Relaxed point defects in Nd3Ca3Zn4Li3Mg16 (R3m)

Each is one defect in a periodic cell, named by the atoms that it adds and removes. Nearby atoms may have rearranged, and its site needn't be the most stable one. Unless it was free, the lattice is the bulk crystal's, which may come from another functional.

One interstitial H atom (Ca3HLi3Mg16Nd3Zn4), relaxed in r2SCAN with the lattice free:
30
Lattice="4.9247 8.5298 0 4.9247 -8.5298 0 0 5.6865 -8.176" pbc="T T T"
Mg 4.93 2.842 -6.965
Mg 3.377 7.632 -6.731
Mg 6.483 7.632 -6.731
Mg 4.93 10.322 -6.731
Nd 4.93 -0.627 -6.434
Nd 1.925 4.577 -6.434
Nd 7.935 4.577 -6.434
H 4.93 -2.844 -6.043
Mg 2.595 1.494 -4.997
Mg 7.265 1.494 -4.997
Mg 4.93 5.538 -4.997
Mg 4.93 8.529 -4.189
Zn 4.93 2.842 -4.13
Zn 2.45 7.097 -4.142
Zn 7.411 7.097 -4.142
Zn 4.93 11.393 -4.142
Mg 4.93 -2.844 -3.961
Mg 4.93 0.167 -3.161
Mg 2.614 4.18 -3.161
Mg 7.247 4.18 -3.161
Ca 1.945 1.119 -1.638
Ca 7.915 1.119 -1.638
Ca 4.93 6.289 -1.638
Mg 4.93 -4.663 -1.452
Mg 3.355 -1.935 -1.452
Mg 6.506 -1.935 -1.452
Mg 4.93 2.842 -1.276
Li 2.485 -4.256 -0.009
Li 7.375 -4.256 -0.009
Li 4.93 -0.021 -0.009
